Relaxed surfaces of Ti2GaBe3 (P63/mmc)

Miller indices refer to the conventional cell with roughly a = 4.7 Å, c = 7.6 Å. A slab's termination, or an adsorbate's site, needn't be the most stable one. Unless it was free, the lattice is the bulk crystal's, which may come from another functional.

A (0001) slab with Cl added as an adsorbate (Be36ClGa12Ti24, net moment 29.8 μB), relaxed in r2SCAN with the first 36 atoms held:
73
Lattice="0 8.1204 0 -7.0325 4.0602 0 0 0 28.4999" pbc="T T F"
Ti -4.688 2.707 6.223
Ti 0 2.707 6.223
Ti -2.344 6.767 6.223
Ga 0 0 6.475
Ga -2.344 4.06 6.475
Ga -4.688 8.12 6.475
Ti -2.344 1.353 7.137
Ti -4.688 5.414 7.137
Ti 0 5.414 7.137
Be 0 1.43 8.496
Be -5.794 3.345 8.496
Be -3.582 3.345 8.496
Be -1.106 3.345 8.496
Be -2.344 5.49 8.496
Be -5.926 7.406 8.496
Be -3.45 7.406 8.496
Be -1.238 7.406 8.496
Be -4.688 9.55 8.496
Ti -2.344 1.353 9.898
Ti -4.688 5.414 9.898
Ti 0 5.414 9.898
Ga 0 0 10.405
Ga -2.344 4.06 10.405
Ga -4.688 8.12 10.405
Ti -4.688 2.707 10.911
Ti 0 2.707 10.911
Ti -2.344 6.767 10.911
Be -1.248 0.721 12.304
Be -2.344 2.619 12.304
Be -5.784 4.781 12.304
Be -3.592 4.781 12.304
Be -1.096 4.781 12.304
Be -4.688 6.679 12.304
Be 0 6.679 12.304
Be -5.936 8.841 12.304
Be -3.44 8.841 12.304
Ti -4.689 2.707 13.717
Ti 0 2.706 13.717
Ti -2.344 6.767 13.717
Ga 0 0 14.211
Ga -2.344 4.06 14.204
Ga -4.688 8.12 14.204
Ti -2.344 1.353 14.701
Ti -4.689 5.413 14.701
Ti 0 5.414 14.701
Be 0 1.435 16.11
Be -5.79 3.343 16.11
Be -3.6 3.334 16.085
Be -1.087 3.335 16.085
Be -2.345 5.511 16.085
Be -5.945 7.396 16.085
Be -3.432 7.394 16.085
Be -1.243 7.403 16.11
Be -4.688 9.571 16.085
Ti -2.338 1.35 17.597
Ti -4.695 5.41 17.597
Ti 0 5.421 17.597
Ga -2.344 4.06 17.911
Ga -4.688 8.12 17.911
Ga 0 0 17.99
Ti -4.668 2.695 18.541
Ti 0 2.73 18.541
Ti -2.365 6.755 18.541
Be -1.306 0.754 19.834
Be -2.39 2.73 19.796
Be -1.169 4.685 19.796
Be -5.727 4.814 19.834
Be -3.473 4.765 19.796
Be 0 6.613 19.834
Be -4.642 6.79 19.796
Be -5.863 8.746 19.796
Be -3.559 8.825 19.796
Cl 0 0 21.33

A (0001) slab with Cl added as an adsorbate (Be36ClGa12Ti24, net moment 30.2 μB), relaxed in r2SCAN with the first 36 atoms held:
73
Lattice="0 8.1204 0 -7.0325 4.0602 0 0 0 28.4999" pbc="T T F"
Be -1.185 0.684 6.176
Be -2.344 2.691 6.176
Be -5.847 4.745 6.176
Be -3.53 4.745 6.176
Be -1.159 4.745 6.176
Be -4.688 6.752 6.176
Be 0 6.752 6.176
Be -5.874 8.805 6.176
Be -3.503 8.805 6.176
Ti -4.688 2.707 7.4
Ti 0 2.707 7.4
Ti -2.344 6.767 7.4
Ga 0 0 8.047
Ga -2.344 4.06 8.047
Ga -4.688 8.12 8.047
Ti -2.344 1.353 8.417
Ti -4.688 5.414 8.417
Ti 0 5.414 8.417
Be 0 1.441 9.898
Be -5.784 3.34 9.898
Be -3.592 3.34 9.898
Be -1.096 3.34 9.898
Be -2.344 5.501 9.898
Be -5.936 7.4 9.898
Be -3.44 7.4 9.898
Be -1.248 7.4 9.898
Be -4.688 9.562 9.898
Ti -2.344 1.353 11.291
Ti -4.688 5.414 11.291
Ti 0 5.414 11.291
Ga 0 0 11.797
Ga -2.344 4.06 11.797
Ga -4.688 8.12 11.797
Ti -4.688 2.707 12.304
Ti 0 2.707 12.304
Ti -2.344 6.767 12.304
Be -1.246 0.719 13.701
Be -2.344 2.622 13.701
Be -5.787 4.78 13.701
Be -3.592 4.781 13.7
Be -1.098 4.779 13.701
Be -4.688 6.682 13.701
Be 0 6.679 13.7
Be -5.934 8.84 13.701
Be -3.44 8.841 13.7
Ti -4.688 2.707 15.1
Ti 0 2.707 15.103
Ti -2.344 6.767 15.1
Ga -2.346 4.061 15.601
Ga -4.687 8.121 15.601
Ga 0 8.118 15.601
Ti -2.339 1.356 16.111
Ti -4.693 5.416 16.111
Ti 0 5.408 16.111
Be 0 1.427 17.52
Be -5.797 3.348 17.503
Be -3.578 3.346 17.503
Be -1.108 3.347 17.52
Be -2.343 5.486 17.503
Be -5.924 7.407 17.52
Be -3.454 7.407 17.503
Be -1.235 7.408 17.503
Be -4.689 9.546 17.503
Ti -4.684 5.411 18.866
Ti 0 5.419 18.866
Ti -2.349 9.471 18.866
Ga -2.349 4.063 19.494
Ga -4.684 8.123 19.494
Ga 0 8.115 19.494
Ti -4.688 2.707 19.795
Ti -2.344 6.767 19.795
Ti 0 2.707 20.001
Cl 0 2.707 22.241

A (0001) slab with Cl added as an adsorbate (Be36ClGa12Ti24, net moment 30 μB), relaxed in r2SCAN with the first 36 atoms held:
73
Lattice="0 8.1204 0 -7.0325 4.0602 0 0 0 28.4999" pbc="T T F"
Be -1.185 0.684 6.176
Be -2.344 2.691 6.176
Be -5.847 4.745 6.176
Be -3.53 4.745 6.176
Be -1.159 4.745 6.176
Be -4.688 6.752 6.176
Be 0 6.752 6.176
Be -5.874 8.805 6.176
Be -3.503 8.805 6.176
Ti -4.688 2.707 7.4
Ti 0 2.707 7.4
Ti -2.344 6.767 7.4
Ga 0 0 8.047
Ga -2.344 4.06 8.047
Ga -4.688 8.12 8.047
Ti -2.344 1.353 8.417
Ti -4.688 5.414 8.417
Ti 0 5.414 8.417
Be 0 1.441 9.898
Be -5.784 3.34 9.898
Be -3.592 3.34 9.898
Be -1.096 3.34 9.898
Be -2.344 5.501 9.898
Be -5.936 7.4 9.898
Be -3.44 7.4 9.898
Be -1.248 7.4 9.898
Be -4.688 9.562 9.898
Ti -2.344 1.353 11.291
Ti -4.688 5.414 11.291
Ti 0 5.414 11.291
Ga 0 0 11.797
Ga -2.344 4.06 11.797
Ga -4.688 8.12 11.797
Ti -4.688 2.707 12.304
Ti 0 2.707 12.304
Ti -2.344 6.767 12.304
Be -1.246 0.719 13.701
Be -2.343 2.62 13.7
Be -5.786 4.781 13.699
Be -3.592 4.779 13.7
Be -1.098 4.78 13.701
Be -4.688 6.681 13.701
Be -0.001 6.681 13.699
Be -5.935 8.842 13.7
Be -3.44 8.84 13.7
Ti -4.689 2.707 15.109
Ti -7.031 6.77 15.116
Ti -2.346 6.764 15.116
Ga -7.032 4.06 15.599
Ga -2.344 4.064 15.597
Ga -4.691 8.118 15.597
Ti -2.344 1.354 16.085
Ti -4.686 5.414 16.109
Ti 0.001 5.412 16.109
Be -0.018 1.425 17.514
Be -5.747 3.318 17.459
Be -3.557 3.343 17.514
Be -1.131 3.339 17.528
Be -2.344 5.518 17.512
Be -5.951 7.391 17.512
Be -3.457 7.43 17.528
Be -1.244 7.424 17.514
Be -4.674 9.529 17.514
Ti -2.352 1.358 18.888
Ti -4.685 5.417 18.869
Ti -0.002 5.408 18.869
Ga -6.916 3.993 19.391
Ga -2.349 4.151 19.484
Ga -4.769 8.079 19.484
Ti -4.657 2.689 19.808
Ti -0.078 2.633 19.872
Ti -2.319 6.872 19.872
Cl -1.975 1.14 21.352

A (0001) slab with OH added as an adsorbate (Be36Ga12HOTi24, net moment 29.8 μB), relaxed in r2SCAN with the first 36 atoms held:
74
Lattice="0 8.1204 0 -7.0325 4.0602 0 0 0 28.4999" pbc="T T F"
Ti -4.688 2.707 6.223
Ti 0 2.707 6.223
Ti -2.344 6.767 6.223
Ga 0 0 6.475
Ga -2.344 4.06 6.475
Ga -4.688 8.12 6.475
Ti -2.344 1.353 7.137
Ti -4.688 5.414 7.137
Ti 0 5.414 7.137
Be 0 1.43 8.496
Be -5.794 3.345 8.496
Be -3.582 3.345 8.496
Be -1.106 3.345 8.496
Be -2.344 5.49 8.496
Be -5.926 7.406 8.496
Be -3.45 7.406 8.496
Be -1.238 7.406 8.496
Be -4.688 9.55 8.496
Ti -2.344 1.353 9.898
Ti -4.688 5.414 9.898
Ti 0 5.414 9.898
Ga 0 0 10.405
Ga -2.344 4.06 10.405
Ga -4.688 8.12 10.405
Ti -4.688 2.707 10.911
Ti 0 2.707 10.911
Ti -2.344 6.767 10.911
Be -1.248 0.721 12.304
Be -2.344 2.619 12.304
Be -5.784 4.781 12.304
Be -3.592 4.781 12.304
Be -1.096 4.781 12.304
Be -4.688 6.679 12.304
Be 0 6.679 12.304
Be -5.936 8.841 12.304
Be -3.44 8.841 12.304
Ti -4.688 2.708 13.718
Ti -0.001 2.707 13.718
Ti -2.343 6.767 13.718
Ga 0 0 14.206
Ga -2.344 4.061 14.206
Ga -4.688 8.121 14.207
Ti -2.344 1.354 14.7
Ti -4.688 5.414 14.7
Ti 0 5.414 14.7
Be -0.005 1.447 16.09
Be -5.777 3.342 16.09
Be -3.6 3.342 16.09
Be -1.094 3.333 16.09
Be -2.339 5.508 16.09
Be -5.94 7.398 16.094
Be -3.436 7.398 16.094
Be -1.251 7.393 16.09
Be -4.688 9.567 16.094
Ti -4.688 5.427 17.611
Ti -7.021 9.468 17.611
Ti -2.355 9.468 17.611
Ga 0 0.001 17.929
Ga -2.344 4.061 17.929
Ga -4.688 8.121 17.93
Ti -4.688 2.744 18.542
Ti -0.031 2.69 18.542
Ti -2.313 6.75 18.542
Be -1.147 0.698 19.814
Be -2.314 2.719 19.815
Be -5.855 4.707 19.814
Be -3.522 4.707 19.814
Be -1.197 4.758 19.814
Be -4.688 6.679 19.846
Be -0.03 6.779 19.815
Be -5.938 8.843 19.846
Be -3.439 8.843 19.846
O -4.688 8.122 20.776
H -4.688 8.123 21.741

A (0001) slab with OH added as an adsorbate (Be36Ga12HOTi24, net moment 29.7 μB), relaxed in r2SCAN with the first 36 atoms held:
74
Lattice="0 8.1204 0 -7.0325 4.0602 0 0 0 28.4999" pbc="T T F"
Ti -4.688 2.707 6.223
Ti 0 2.707 6.223
Ti -2.344 6.767 6.223
Ga 0 0 6.475
Ga -2.344 4.06 6.475
Ga -4.688 8.12 6.475
Ti -2.344 1.353 7.137
Ti -4.688 5.414 7.137
Ti 0 5.414 7.137
Be 0 1.43 8.496
Be -5.794 3.345 8.496
Be -3.582 3.345 8.496
Be -1.106 3.345 8.496
Be -2.344 5.49 8.496
Be -5.926 7.406 8.496
Be -3.45 7.406 8.496
Be -1.238 7.406 8.496
Be -4.688 9.55 8.496
Ti -2.344 1.353 9.898
Ti -4.688 5.414 9.898
Ti 0 5.414 9.898
Ga 0 0 10.405
Ga -2.344 4.06 10.405
Ga -4.688 8.12 10.405
Ti -4.688 2.707 10.911
Ti 0 2.707 10.911
Ti -2.344 6.767 10.911
Be -1.248 0.721 12.304
Be -2.344 2.619 12.304
Be -5.784 4.781 12.304
Be -3.592 4.781 12.304
Be -1.096 4.781 12.304
Be -4.688 6.679 12.304
Be 0 6.679 12.304
Be -5.936 8.841 12.304
Be -3.44 8.841 12.304
Ti -4.689 2.707 13.708
Ti -7.031 6.767 13.714
Ti -2.344 6.765 13.714
Ga 0 0 14.21
Ga -2.342 4.062 14.202
Ga -4.689 8.118 14.202
Ti -2.35 1.357 14.7
Ti -4.688 5.408 14.709
Ti -7.028 9.476 14.709
Be -5.789 3.342 16.114
Be -3.607 3.346 16.097
Be -1.08 3.344 16.087
Be -7.029 5.498 16.109
Be -2.34 5.51 16.085
Be -5.942 7.391 16.085
Be -3.436 7.383 16.087
Be -1.244 7.398 16.109
Be -4.702 9.57 16.097
Ti -2.376 1.372 17.498
Ti -4.689 5.388 17.615
Ti -7.011 9.486 17.616
Ga -2.315 4.07 17.915
Ga -4.682 8.09 17.915
Ga -0.02 0.011 18.001
Ti -4.666 2.693 18.585
Ti -0.013 2.679 18.574
Ti -2.327 6.791 18.574
Be -1.41 0.814 19.695
Be -2.379 2.748 19.836
Be -1.122 4.673 19.812
Be -3.394 4.801 19.78
Be -4.608 6.755 19.812
Be -5.855 8.658 19.78
Be -3.57 8.806 19.836
Be -5.748 4.797 19.913
Be -7.027 10.698 19.912
O -6.083 3.511 20.806
H -5.407 3.121 21.374
